Relaxed structures from a DFT study of Cu at the (10-12)[1-210] symmetric tilt grain boundary in hcp Ru

They can include metastable forms and reference structures, such as a clean host or a free molecule. Learned potentials proposed many of the starting structures, and made any amorphous part.

A slab (1 Cu and 127 Ru atoms), relaxed in r2SCAN with the first 24 atoms held:
128
Lattice="5.4082 6.3328 0 -5.4082 6.3328 0 0 0 37.48" pbc="T T F"
Ru -1.355 2.979 18.369
Ru 1.349 2.979 18.369
Ru -1.355 9.312 18.369
Ru 1.349 9.312 18.369
Ru -4.059 5.704 19.002
Ru -1.355 5.704 19.002
Ru 1.349 5.704 19.002
Ru 4.053 5.704 19.002
Ru -0.003 1.263 20.306
Ru -2.707 3.853 20.322
Ru -0.003 3.853 20.322
Ru 2.701 3.853 20.322
Ru -2.707 7.596 20.306
Ru -0.003 7.596 20.306
Ru 2.701 7.596 20.306
Ru -0.003 10.186 20.322
Ru -4.059 5.711 21.623
Ru -1.355 5.711 21.623
Ru 1.349 5.712 21.623
Ru 4.053 5.711 21.623
Ru -1.355 2.977 22.276
Ru 1.349 2.977 22.276
Ru -1.355 9.31 22.276
Ru 1.349 9.31 22.276
Ru -4.063 6.787 6.492
Ru -1.358 6.787 6.492
Ru 1.346 6.787 6.492
Ru 4.05 6.787 6.492
Ru -0.004 2.441 7.447
Ru -2.708 8.774 7.447
Ru -0.004 8.774 7.447
Ru 2.7 8.774 7.447
Ru -2.709 5.088 7.915
Ru -0.005 5.088 7.915
Ru 2.699 5.088 7.915
Ru -0.005 11.42 7.915
Ru -4.061 7.073 8.951
Ru -1.357 7.073 8.951
Ru 1.347 7.073 8.951
Ru 4.051 7.073 8.951
Ru -1.357 3.337 9.515
Ru 1.347 3.337 9.515
Ru -1.357 9.67 9.515
Ru 1.347 9.67 9.515
Ru -2.709 5.331 10.546
Ru -0.005 5.331 10.546
Ru 2.699 5.331 10.546
Ru -0.005 11.664 10.546
Ru -0.005 1.6 11.075
Ru -2.709 7.933 11.075
Ru -0.005 7.933 11.075
Ru 2.699 7.933 11.075
Ru -1.357 3.617 12.141
Ru 1.347 3.617 12.141
Ru -1.357 9.949 12.141
Ru 1.347 9.949 12.141
Ru -4.061 6.198 12.646
Ru -1.357 6.198 12.646
Ru 1.347 6.198 12.646
Ru 4.051 6.198 12.645
Ru -0.004 1.875 13.7
Ru -2.709 8.207 13.7
Ru -0.005 8.207 13.7
Ru 2.699 8.207 13.7
Ru -2.709 4.469 14.235
Ru -0.004 4.469 14.235
Ru 2.7 4.469 14.235
Ru -0.004 10.802 14.235
Ru -4.061 6.484 15.286
Ru -1.356 6.484 15.286
Ru 1.348 6.484 15.286
Ru 4.052 6.484 15.286
Ru -1.356 2.74 15.787
Ru 1.348 2.74 15.787
Ru -1.356 9.073 15.787
Ru 1.348 9.073 15.787
Ru -2.707 4.731 16.863
Ru -0.003 4.731 16.863
Ru 2.701 4.731 16.863
Ru -0.003 11.064 16.862
Ru -0.003 0.982 17.398
Ru -2.708 7.314 17.398
Ru -0.003 7.314 17.398
Ru 2.7 7.314 17.398
Ru -0.005 0.983 23.229
Ru -2.707 7.315 23.234
Ru -0.003 7.314 23.233
Ru 2.702 7.316 23.229
Ru -2.706 4.736 23.762
Ru -0.002 4.736 23.762
Ru 2.701 4.733 23.762
Ru -0.001 11.067 23.762
Ru -1.355 2.744 24.861
Ru 1.348 2.745 24.858
Ru -1.354 9.076 24.86
Ru 1.351 9.078 24.859
Ru -4.06 6.485 25.339
Ru -1.354 6.487 25.328
Ru 1.351 6.485 25.338
Ru 4.054 6.496 25.338
Ru -2.711 4.47 26.39
Ru 0.001 4.47 26.39
Ru 2.705 4.471 26.391
Ru -0.007 10.804 26.392
Ru -0.005 1.862 26.94
Ru -2.705 8.2 26.946
Ru -0.002 8.2 26.947
Ru 2.706 8.195 26.941
Ru -4.045 6.222 27.983
Ru -1.354 6.211 27.964
Ru 1.338 6.221 27.982
Ru 4.054 6.203 27.983
Ru -1.355 3.605 28.52
Ru 1.358 3.622 28.507
Ru -1.354 9.985 28.506
Ru 1.34 9.954 28.508
Ru -0.007 1.628 29.572
Ru -2.709 7.929 29.552
Ru -0.001 7.929 29.554
Ru 2.706 7.96 29.572
Ru -2.684 5.309 30.028
Ru -0.02 5.308 30.027
Ru 2.699 5.339 30.022
Ru 0.003 11.671 30.023
Ru -1.354 3.329 30.977
Ru 1.357 3.339 30.966
Cu -1.354 9.645 31.026
Ru 1.343 9.672 30.966

A slab (1 Cu and 127 Ru atoms), relaxed in r2SCAN with the first 24 atoms held:
128
Lattice="5.4082 6.3328 0 -5.4082 6.3328 0 0 0 37.48" pbc="T T F"
Ru -1.355 2.979 18.369
Ru 1.349 2.979 18.369
Ru -1.355 9.312 18.369
Ru 1.349 9.312 18.369
Ru -4.059 5.704 19.002
Ru -1.355 5.704 19.002
Ru 1.349 5.704 19.002
Ru 4.053 5.704 19.002
Ru -0.003 1.263 20.306
Ru -2.707 3.853 20.322
Ru -0.003 3.853 20.322
Ru 2.701 3.853 20.322
Ru -2.707 7.596 20.306
Ru -0.003 7.596 20.306
Ru 2.701 7.596 20.306
Ru -0.003 10.186 20.322
Ru -4.059 5.711 21.623
Ru -1.355 5.711 21.623
Ru 1.349 5.712 21.623
Ru 4.053 5.711 21.623
Ru -1.355 2.977 22.276
Ru 1.349 2.977 22.276
Ru -1.355 9.31 22.276
Ru 1.349 9.31 22.276
Ru -4.077 6.777 6.511
Ru -1.327 6.775 6.511
Ru 1.345 6.783 6.485
Ru 4.067 6.781 6.485
Cu -2.702 8.799 7.428
Ru -0.003 2.433 7.452
Ru 0.005 8.767 7.452
Ru 2.706 8.762 7.452
Ru -2.704 5.077 7.944
Ru -0.007 5.078 7.891
Ru 2.704 5.097 7.945
Ru 0.01 11.411 7.891
Ru 1.343 7.065 8.944
Ru 4.065 7.065 8.943
Ru -4.06 7.046 8.983
Ru -1.348 7.046 8.982
Ru -1.361 3.334 9.519
Ru 1.371 3.335 9.516
Ru -1.37 9.668 9.517
Ru 1.362 9.665 9.518
Ru -0.005 5.335 10.537
Ru 2.705 5.319 10.539
Ru 0.005 11.668 10.537
Ru -2.704 5.328 10.552
Ru -0.002 1.593 11.075
Ru -2.704 7.926 11.067
Ru 0.001 7.926 11.075
Ru 2.704 7.926 11.078
Ru -1.35 3.61 12.144
Ru 1.348 3.609 12.136
Ru -1.349 9.942 12.136
Ru 1.348 9.942 12.144
Ru 1.349 6.193 12.644
Ru 4.057 6.193 12.644
Ru -4.059 6.193 12.651
Ru -1.35 6.193 12.651
Ru -0.003 1.873 13.701
Ru -2.706 8.201 13.695
Ru 0 8.206 13.701
Ru 2.703 8.201 13.696
Ru -2.706 4.469 14.238
Ru 0 4.465 14.235
Ru 2.703 4.46 14.227
Ru -0.003 10.798 14.235
Ru -4.058 6.482 15.286
Ru -1.354 6.481 15.286
Ru 1.351 6.483 15.288
Ru 4.053 6.483 15.288
Ru -1.355 2.738 15.788
Ru 1.35 2.738 15.786
Ru -1.355 9.071 15.786
Ru 1.35 9.071 15.788
Ru -2.706 4.726 16.861
Ru -0.001 4.729 16.863
Ru 2.702 4.729 16.86
Ru -0.002 11.062 16.863
Ru -0.003 0.98 17.397
Ru -2.707 7.312 17.399
Ru -0.003 7.312 17.397
Ru 2.701 7.312 17.396
Ru -0.003 0.98 23.232
Ru -2.707 7.313 23.231
Ru -0.003 7.313 23.232
Ru 2.701 7.313 23.231
Ru -2.706 4.73 23.767
Ru -0.002 4.73 23.766
Ru 2.702 4.73 23.767
Ru -0.002 11.063 23.767
Ru -1.354 2.743 24.86
Ru 1.35 2.742 24.86
Ru -1.354 9.075 24.86
Ru 1.35 9.075 24.86
Ru -4.058 6.49 25.33
Ru -1.354 6.49 25.33
Ru 1.35 6.49 25.33
Ru 4.054 6.49 25.33
Ru -2.706 4.472 26.396
Ru -0.002 4.472 26.396
Ru 2.702 4.472 26.396
Ru -0.002 10.805 26.396
Ru -0.002 1.861 26.943
Ru -2.706 8.194 26.943
Ru -0.002 8.194 26.943
Ru 2.702 8.194 26.943
Ru -4.057 6.204 27.969
Ru -1.353 6.204 27.969
Ru 1.351 6.204 27.969
Ru 4.055 6.204 27.969
Ru -1.354 3.608 28.525
Ru 1.35 3.608 28.525
Ru -1.354 9.941 28.525
Ru 1.35 9.941 28.525
Ru -0.002 1.622 29.576
Ru -2.706 7.955 29.576
Ru -0.002 7.955 29.576
Ru 2.702 7.955 29.576
Ru -2.705 5.313 30.031
Ru 0 5.313 30.031
Ru 2.704 5.313 30.031
Ru -0.001 11.646 30.031
Ru -1.354 3.325 30.985
Ru 1.35 3.325 30.985
Ru -1.354 9.658 30.985
Ru 1.35 9.658 30.985

A slab (1 Cu and 128 Ru atoms), relaxed in r2SCAN with the first 24 atoms held:
129
Lattice="5.4082 6.3328 0 -5.4082 6.3328 0 0 0 37.48" pbc="T T F"
Ru -1.355 2.979 18.369
Ru 1.349 2.979 18.369
Ru -1.355 9.312 18.369
Ru 1.349 9.312 18.369
Ru -4.059 5.704 19.002
Ru -1.355 5.704 19.002
Ru 1.349 5.704 19.002
Ru 4.053 5.704 19.002
Ru -0.003 1.263 20.306
Ru -2.707 3.853 20.322
Ru -0.003 3.853 20.322
Ru 2.701 3.853 20.322
Ru -2.707 7.596 20.306
Ru -0.003 7.596 20.306
Ru 2.701 7.596 20.306
Ru -0.003 10.186 20.322
Ru -4.059 5.711 21.623
Ru -1.355 5.711 21.623
Ru 1.349 5.712 21.623
Ru 4.053 5.711 21.623
Ru -1.355 2.977 22.276
Ru 1.349 2.977 22.276
Ru -1.355 9.31 22.276
Ru 1.349 9.31 22.276
Ru -4.058 6.784 6.492
Ru -1.354 6.784 6.492
Ru 1.35 6.784 6.492
Ru 4.054 6.784 6.492
Ru 0 2.438 7.447
Ru -2.704 8.77 7.447
Ru 0 8.77 7.447
Ru 2.704 8.77 7.447
Ru -2.705 5.084 7.915
Ru -0.001 5.084 7.915
Ru 2.703 5.084 7.915
Ru -0.001 11.417 7.915
Ru -4.057 7.07 8.951
Ru -1.353 7.07 8.951
Ru 1.351 7.07 8.951
Ru 4.055 7.07 8.951
Ru -1.353 3.334 9.515
Ru 1.352 3.334 9.515
Ru -1.353 9.667 9.515
Ru 1.352 9.667 9.515
Ru -2.705 5.328 10.546
Ru -0.001 5.328 10.546
Ru 2.703 5.328 10.546
Ru -0.001 11.661 10.546
Ru -0.001 1.597 11.075
Ru -2.705 7.93 11.075
Ru -0.001 7.93 11.075
Ru 2.703 7.93 11.075
Ru -1.354 3.614 12.141
Ru 1.351 3.614 12.141
Ru -1.354 9.947 12.141
Ru 1.351 9.947 12.141
Ru -4.058 6.196 12.646
Ru -1.354 6.196 12.646
Ru 1.351 6.196 12.646
Ru 4.055 6.196 12.646
Ru -0.002 1.873 13.7
Ru -2.706 8.205 13.7
Ru -0.002 8.205 13.7
Ru 2.702 8.205 13.7
Ru -2.706 4.467 14.235
Ru -0.002 4.467 14.235
Ru 2.702 4.467 14.235
Ru -0.002 10.8 14.235
Ru -4.059 6.483 15.286
Ru -1.355 6.483 15.286
Ru 1.349 6.483 15.286
Ru 4.054 6.483 15.286
Ru -1.355 2.739 15.787
Ru 1.35 2.739 15.787
Ru -1.354 9.072 15.787
Ru 1.35 9.072 15.787
Ru -2.706 4.73 16.863
Ru -0.002 4.73 16.863
Ru 2.702 4.73 16.863
Ru -0.002 11.063 16.863
Ru -0.003 0.981 17.398
Ru -2.707 7.314 17.398
Ru -0.003 7.313 17.398
Ru 2.701 7.313 17.398
Ru -0.003 0.98 23.232
Ru -2.707 7.313 23.232
Ru -0.003 7.313 23.232
Ru 2.701 7.313 23.232
Ru -2.705 4.73 23.767
Ru -0.002 4.731 23.766
Ru 2.702 4.73 23.766
Ru -0.003 11.063 23.767
Ru -1.355 2.743 24.86
Ru 1.35 2.745 24.857
Ru -1.354 9.076 24.859
Ru 1.35 9.075 24.859
Ru -4.058 6.49 25.332
Ru -1.353 6.49 25.332
Ru 1.35 6.49 25.331
Ru 4.053 6.49 25.332
Ru -2.708 4.471 26.403
Ru -0.001 4.469 26.398
Ru 2.7 4.469 26.398
Ru -0.001 10.804 26.403
Ru -0.003 1.86 26.933
Ru -2.704 8.192 26.933
Ru -0.001 8.197 26.942
Ru 2.701 8.197 26.942
Ru -4.058 6.202 27.963
Ru -1.353 6.202 27.969
Ru 1.351 6.205 27.97
Ru 4.055 6.202 27.969
Ru -1.353 3.602 28.521
Ru 1.35 3.615 28.532
Ru -1.355 9.936 28.522
Ru 1.35 9.944 28.536
Ru -0.03 1.63 29.577
Ru -2.678 7.963 29.577
Ru 0.003 7.957 29.58
Ru 2.697 7.957 29.58
Ru -2.699 5.312 30.043
Ru 0.002 5.32 30.035
Ru 2.701 5.32 30.036
Ru -0.007 11.644 30.044
Ru -1.352 3.331 30.995
Ru 1.35 3.319 30.993
Ru -1.355 9.663 30.995
Ru 1.35 9.66 30.998
Cu -4.057 6.996 31.468
